Relaxed crystal structures

K6Si2OS6 (P21/c), relaxed in r2SCAN+rVV10:
{"group": "P2_1/c", "cell": {"a": 8.623, "b": 11.626, "c": 8.289, "beta": 111.49}, "sites": [["K", "4e", 0.0495, 0.22, 0.6934], ["K", "4e", 0.2688, 0.5627, 0.2819], ["K", "4e", 0.4956, 0.1707, 0.4895], ["Si", "4e", 0.1852, 0.5107, 0.6507], ["O", "2a", 0, 0, 0], ["S", "4e", 0.1625, 0.0232, 0.3923], ["S", "4e", 0.259, 0.6821, 0.6306], ["S", "4e", 0.3315, 0.1161, 0.0888]]}

K6Si2O7 (P21/c), relaxed in r2SCAN+rVV10:
{"group": "P2_1/c", "cell": {"a": 7.386, "b": 9.638, "c": 7.165, "beta": 107.17}, "sites": [["K", "4e", 0.0211, 0.2177, 0.5971], ["K", "4e", 0.2669, 0.5483, 0.2706], ["K", "4e", 0.4817, 0.209, 0.4683], ["Si", "4e", 0.2028, 0.5152, 0.6844], ["O", "2a", 0, 0, 0], ["O", "4e", 0.1602, 0.4606, 0.8826], ["O", "4e", 0.2547, 0.6796, 0.6917], ["O", "4e", 0.3535, 0.4156, 0.6238]]}

Li6Si2O7 (P-421m), relaxed in r2SCAN+rVV10:
{"group": "P-42_1m", "cell": {"a": 7.794, "c": 5.107}, "sites": [["Li", "4e", 0.3366, 0.1634, 0.3331], ["Li", "8f", 0.1517, -0.0408, 0.6948], ["Si", "4e", 0.1518, 0.3482, 0.839], ["O", "2c", 0.5, 0, 0.1811], ["O", "4e", 0.1921, 0.3079, 0.1407], ["O", "8f", 0.0646, 0.188, 0.685]]}

Li6Si2O7 (P-421m), relaxed in r2SCAN+rVV10:
{"group": "P-42_1m", "cell": {"a": 7.676, "c": 4.804}, "sites": [["Li", "4e", 0.3888, 0.1112, 0.6836], ["Li", "8f", 0.1358, -0.0829, 0.7044], ["Si", "4e", 0.1444, 0.3556, 0.822], ["O", "2c", 0.5, 0, 0.3156], ["O", "4e", 0.1308, 0.3692, 0.1584], ["O", "8f", 0.0988, 0.1628, 0.7111]]}

B6As3S (P-3m1), relaxed in r2SCAN+rVV10:
{"group": "P-3m1", "cell": {"a": 5.901, "c": 9.755}, "sites": [["B", "6i", 0.102, -0.102, 0.1393], ["B", "6i", -0.1605, 0.1605, 0.0328], ["S", "2d", "1/3", "2/3", -0.0982], ["As", "6i", 0.1938, -0.1938, 0.3288]]}

Si3B18As8S (P321), relaxed in r2SCAN+rVV10:
{"group": "P321", "cell": {"a": 6.112, "c": 25.469}, "sites": [["B", "6g", 0.1033, -0.1033, 0.0553], ["B", "6g", -0.1505, 0.1505, 0.013], ["B", "6g", 0.4326, 0.5675, 0.2094], ["B", "6g", 0.1768, 0.8231, 0.1684], ["B", "6g", 0.485, 0.5151, 0.1429], ["B", "6g", 0.2297, 0.7703, 0.1005], ["As", "2d", "1/3", "2/3", -0.0308], ["As", "2d", "1/3", "2/3", -0.1245], ["S", "2c", 0, 0, 0.1897], ["As", "6g", 0.5312, 0.4693, 0.2803], ["As", "2c", 0, 0, 0.4075], ["As", "2d", "1/3", "2/3", 0.41], ["As", "2d", "1/3", "2/3", 0.5888], ["Si", "6g", 0.3286, -0.0013, 0.4539]]}

Si3B18As8Se (P321), relaxed in r2SCAN+rVV10:
{"group": "P321", "cell": {"a": 6.152, "c": 25.397}, "sites": [["B", "6g", 0.103, -0.103, 0.0554], ["B", "6g", -0.1502, 0.1502, 0.0131], ["B", "6g", 0.4317, 0.5684, 0.2095], ["B", "6g", 0.1801, 0.8199, 0.1684], ["B", "6g", 0.4846, 0.5154, 0.1428], ["B", "6g", 0.2296, 0.7704, 0.1004], ["As", "2d", "1/3", "2/3", -0.0307], ["As", "2d", "1/3", "2/3", -0.1249], ["Se", "2c", 0, 0, 0.1961], ["As", "6g", 0.5319, 0.4685, 0.2803], ["As", "2c", 0, 0, 0.4076], ["As", "2d", "1/3", "2/3", 0.41], ["As", "2d", "1/3", "2/3", 0.5887], ["Si", "6g", 0.3289, -0.0013, 0.4538]]}

NaSi2B12O5 (C2/m), relaxed in r2SCAN+rVV10:
{"group": "C2/m", "cell": {"a": 8.838, "b": 5.332, "c": 15.186, "beta": 96.35}, "sites": [["B", "8j", 0.3507, 0.1674, 0.1439], ["B", "8j", 0.0141, 0.1678, 0.1431], ["B", "8j", 0.1938, 0.2728, 0.2036], ["B", "8j", 0.1704, 0.2643, 0.0862], ["B", "4i", 0.301, 0, 0.2359], ["B", "4i", 0.0983, 0, 0.2357], ["B", "4i", 0.2646, 0, 0.0508], ["B", "4i", 0.0589, 0, 0.048], ["O", "4i", 0.7035, 0, 0.2562], ["O", "4i", 0.6663, 0, 0.0341], ["Si", "4i", 0.3864, 0, 0.3587], ["Si", "4i", 0.0605, 0, 0.3586], ["O", "4i", 0.2348, 0, 0.4182], ["O", "8j", 0.4814, 0.25, 0.4001], ["Na", "4i", 0.7357, 0, 0.4231]]}

Na2Si5B50O18 (P1), relaxed in r2SCAN+rVV10:
{"group": "P1", "cell": {"a": 5.132, "b": 5.132, "c": 27.796, "alpha": 87.53, "beta": 94.53, "gamma": 62.76}, "sites": [["B", "1a", 0.194, 0.46, 0.0776], ["B", "1a", 0.5265, 0.1275, 0.0776], ["B", "1a", 0.1894, -0.2085, 0.0768], ["B", "1a", -0.143, 0.1239, 0.0768], ["B", "1a", -0.0487, 0.3732, 0.109], ["B", "1a", 0.4779, -0.1535, 0.109], ["B", "1a", 0.4322, -0.1218, 0.0454], ["B", "1a", -0.0946, 0.4049, 0.0454], ["B", "1a", 0.3331, 0.2029, 0.1298], ["B", "1a", 0.1256, -0.0026, 0.1283], ["B", "1a", 0.0504, 0.0485, 0.0246], ["B", "1a", 0.2578, 0.254, 0.0262], ["O", "1a", 0.7281, 0.5891, 0.1371], ["O", "1a", 0.6552, 0.6621, 0.0174], ["B", "1a", 0.6107, 0.6868, 0.2346], ["B", "1a", 0.9443, 0.3531, 0.2347], ["B", "1a", 0.6074, 0.016, 0.2345], ["B", "1a", 0.2732, 0.3502, 0.2344], ["B", "1a", 0.3591, 0.6059, 0.2673], ["B", "1a", 0.9035, 0.0614, 0.2675], ["B", "1a", 0.8504, 0.1032, 0.2032], ["B", "1a", 0.3225, 0.6311, 0.2032], ["B", "1a", 0.745, 0.4266, 0.2851], ["B", "1a", 0.5399, 0.222, 0.2852], ["B", "1a", 0.4679, 0.274, 0.1823], ["B", "1a", 0.6748, 0.4792, 0.1838], ["O", "1a", 0.1507, 0.8178, 0.2959], ["O", "1a", 0.0721, 0.8875, 0.1749], ["Si", "1a", 0.8503, 0.4541, 0.3524], ["Si", "1a", 0.5247, 0.128, 0.3528], ["O", "1a", 0.6859, 0.2977, 0.3841], ["O", "1a", 0.7255, 0.7786, 0.3755], ["O", "1a", 0.2018, 0.2591, 0.376], ["Na", "1a", 0.2196, 0.7616, 0.3847], ["B", "1a", -0.228, -0.434, -0.0807], ["B", "1a", -0.5605, -0.1015, -0.0807], ["B", "1a", -0.2235, 0.2346, -0.08], ["B", "1a", 0.109, -0.0979, -0.08], ["B", "1a", 0.0147, -0.3472, -0.1122], ["B", "1a", -0.512, 0.1795, -0.1122], ["B", "1a", -0.4662, 0.1479, -0.0486], ["B", "1a", 0.0605, -0.3789, -0.0486], ["B", "1a", -0.3672, -0.1769, -0.1329], ["B", "1a", -0.1596, 0.0285, -0.1314], ["B", "1a", -0.0845, -0.0225, -0.0278], ["B", "1a", -0.2918, -0.228, -0.0293], ["O", "1a", -0.7622, -0.5631, -0.1402], ["O", "1a", -0.6892, -0.6361, -0.0205], ["B", "1a", -0.6446, -0.6606, -0.2378], ["B", "1a", -0.9782, -0.3271, -0.2379], ["B", "1a", -0.6413, 0.0101, -0.2375], ["B", "1a", -0.307, -0.3241, -0.2375], ["B", "1a", -0.3928, -0.5797, -0.2705], ["B", "1a", -0.9374, -0.0353, -0.2707], ["B", "1a", -0.8844, -0.0772, -0.2064], ["B", "1a", -0.3564, -0.6051, -0.2063], ["B", "1a", -0.7786, -0.4007, -0.2884], ["B", "1a", -0.574, -0.1956, -0.2882], ["B", "1a", -0.5019, -0.248, -0.1854], ["B", "1a", -0.7089, -0.4531, -0.187], ["O", "1a", -0.1844, -0.7914, -0.2991], ["O", "1a", -0.1062, -0.8615, -0.1781], ["Si", "1a", -0.8828, -0.426, -0.356], ["Si", "1a", -0.5566, -0.1004, -0.3556], ["O", "1a", -0.7175, -0.2688, -0.3873], ["O", "1a", -0.7546, -0.752, -0.3791], ["O", "1a", -0.2352, -0.2286, -0.3787], ["Na", "1a", -0.2534, -0.7354, -0.3879], ["Si", "1a", -0.1237, -0.0938, 0.4984], ["O", "1a", -0.1514, 0.1842, 0.5302], ["O", "1a", 0.1501, -0.1257, 0.4666], ["B", "1a", 0.0283, 0.3079, 0.5157], ["B", "1a", 0.2757, 0.0559, 0.4812], ["O", "1a", -0.0314, 0.5856, 0.5258], ["O", "1a", 0.552, -0.0052, 0.471]]}

Li2Si5B50O18 (P1), relaxed in r2SCAN+rVV10:
{"group": "P1", "cell": {"a": 5.114, "b": 5.115, "c": 27.21, "alpha": 88.02, "beta": 94.08, "gamma": 62.79}, "sites": [["B", "1a", 0.194, 0.46, 0.0776], ["B", "1a", 0.5266, 0.1274, 0.0776], ["B", "1a", 0.1895, -0.2088, 0.0768], ["B", "1a", -0.143, 0.1238, 0.0768], ["B", "1a", -0.0514, 0.3759, 0.1096], ["B", "1a", 0.4756, -0.1512, 0.1096], ["B", "1a", 0.4349, -0.1247, 0.0448], ["B", "1a", -0.0922, 0.4024, 0.0448], ["B", "1a", 0.3291, 0.2072, 0.1309], ["B", "1a", 0.1211, 0.0014, 0.1292], ["B", "1a", 0.0545, 0.044, 0.0236], ["B", "1a", 0.2622, 0.2499, 0.0252], ["O", "1a", 0.7237, 0.594, 0.1383], ["O", "1a", 0.6596, 0.6569, 0.016], ["B", "1a", 0.5977, 0.7, 0.2378], ["B", "1a", 0.9316, 0.3659, 0.238], ["B", "1a", 0.5947, 0.0289, 0.2378], ["B", "1a", 0.2601, 0.3635, 0.2375], ["B", "1a", 0.3441, 0.6214, 0.2711], ["B", "1a", 0.888, 0.0771, 0.2716], ["B", "1a", 0.8404, 0.1132, 0.2059], ["B", "1a", 0.3118, 0.6419, 0.2057], ["B", "1a", 0.7279, 0.4446, 0.2893], ["B", "1a", 0.5215, 0.2401, 0.2894], ["B", "1a", 0.4594, 0.2824, 0.1845], ["B", "1a", 0.6664, 0.488, 0.186], ["O", "1a", 0.1343, 0.8352, 0.3009], ["O", "1a", 0.0636, 0.8954, 0.1768], ["Si", "1a", 0.8251, 0.4809, 0.3579], ["Si", "1a", 0.4989, 0.1545, 0.3584], ["O", "1a", 0.6125, 0.3727, 0.3887], ["O", "1a", 0.749, 0.8082, 0.3791], ["O", "1a", 0.173, 0.2399, 0.3806], ["Li", "1a", 0.1683, 0.8059, 0.3787], ["B", "1a", -0.2153, -0.4471, -0.084], ["B", "1a", -0.548, -0.1144, -0.084], ["B", "1a", -0.2109, 0.2217, -0.0833], ["B", "1a", 0.1217, -0.1109, -0.0832], ["B", "1a", 0.0301, -0.3629, -0.1161], ["B", "1a", -0.497, 0.1642, -0.1161], ["B", "1a", -0.4563, 0.1377, -0.0512], ["B", "1a", 0.0708, -0.3894, -0.0512], ["B", "1a", -0.3505, -0.1942, -0.1373], ["B", "1a", -0.1426, 0.0115, -0.1357], ["B", "1a", -0.0759, -0.031, -0.03], ["B", "1a", -0.2835, -0.2369, -0.0316], ["O", "1a", -0.7451, -0.5811, -0.1448], ["O", "1a", -0.681, -0.6439, -0.0225], ["B", "1a", -0.6187, -0.687, -0.2443], ["B", "1a", -0.9529, -0.3529, -0.2446], ["B", "1a", -0.6161, -0.0158, -0.2441], ["B", "1a", -0.2814, -0.3502, -0.2439], ["B", "1a", -0.3649, -0.6079, -0.2776], ["B", "1a", -0.9093, -0.0641, -0.278], ["B", "1a", -0.8618, -0.1003, -0.2123], ["B", "1a", -0.333, -0.6288, -0.2122], ["B", "1a", -0.7482, -0.4324, -0.2959], ["B", "1a", -0.5437, -0.226, -0.2957], ["B", "1a", -0.4807, -0.2695, -0.1909], ["B", "1a", -0.6878, -0.475, -0.1925], ["O", "1a", -0.1548, -0.8214, -0.3073], ["O", "1a", -0.0851, -0.8825, -0.1832], ["Si", "1a", -0.8441, -0.4652, -0.3649], ["Si", "1a", -0.5176, -0.1389, -0.3643], ["O", "1a", -0.6299, -0.3556, -0.3952], ["O", "1a", -0.7617, -0.7941, -0.3871], ["O", "1a", -0.1932, -0.2179, -0.3856], ["Li", "1a", -0.1952, -0.7984, -0.3852], ["Si", "1a", -0.1303, -0.1129, 0.4968], ["O", "1a", -0.1517, 0.1584, 0.5314], ["O", "1a", 0.1363, -0.1389, 0.4621], ["B", "1a", 0.023, 0.286, 0.5149], ["B", "1a", 0.2662, 0.038, 0.4786], ["O", "1a", -0.0378, 0.5665, 0.524], ["O", "1a", 0.5456, -0.0242, 0.4696]]}

Na3Si5B36O12(BO3) (Cm), relaxed in r2SCAN+rVV10:
{"group": "Cm", "cell": {"a": 8.773, "b": 5.309, "c": 23.578, "beta": 96.13}, "sites": [["B", "4b", 0.167, 0.1669, 0], ["B", "4b", -0.1694, 0.1668, -0.0011], ["B", "4b", 0.0108, 0.2637, 0.0369], ["B", "4b", -0.0133, 0.264, -0.038], ["B", "2a", 0.122, 0, 0.0614], ["B", "2a", -0.0846, 0, 0.0593], ["B", "2a", -0.1247, 0, -0.0626], ["B", "2a", 0.0823, 0, -0.0607], ["O", "2a", 0.5148, 0, 0.0705], ["O", "2a", -0.5171, 0, -0.0712], ["B", "4b", 0.5305, 0.1675, 0.1851], ["B", "4b", 0.1938, 0.1679, 0.1845], ["B", "4b", 0.3733, 0.273, 0.2236], ["B", "4b", 0.3504, 0.2647, 0.1479], ["B", "2a", 0.4809, 0, 0.2444], ["B", "2a", 0.2768, 0, 0.244], ["B", "2a", 0.2389, 0, 0.1232], ["B", "2a", 0.4453, 0, 0.125], ["O", "2a", 0.8829, 0, 0.2579], ["O", "2a", 0.8458, 0, 0.1143], ["Si", "2a", 0.5647, 0, 0.3235], ["Si", "2a", 0.2378, 0, 0.3227], ["O", "2a", 0.4117, 0, 0.3618], ["O", "4b", 0.6597, 0.2503, 0.351], ["Na", "2a", 0.9156, 0, 0.366], ["B", "4b", -0.533, 0.1673, -0.1861], ["B", "4b", -0.1962, 0.1676, -0.1857], ["B", "4b", -0.3757, 0.2724, -0.2247], ["B", "4b", -0.3528, 0.2643, -0.149], ["B", "2a", -0.4838, 0, -0.2456], ["B", "2a", -0.2791, 0, -0.2455], ["B", "2a", -0.2415, 0, -0.1244], ["B", "2a", -0.4477, 0, -0.1264], ["O", "2a", -0.8851, 0, -0.2584], ["O", "2a", -0.8482, 0, -0.1152], ["Si", "2a", -0.5675, 0, -0.3253], ["Si", "2a", -0.2422, 0, -0.3253], ["O", "2a", -0.4155, 0, -0.3622], ["O", "4b", -0.6625, 0.2501, -0.3523], ["Na", "2a", -0.9157, 0, -0.3623], ["O", "2a", -0.1192, 0, 0.4703], ["B", "2a", -0.277, 0, 0.479], ["O", "4b", -0.3538, 0.2311, 0.4799], ["Si", "2a", 0.0643, 0, 0.5127], ["Na", "2a", 0.3866, 0, 0.461]]}
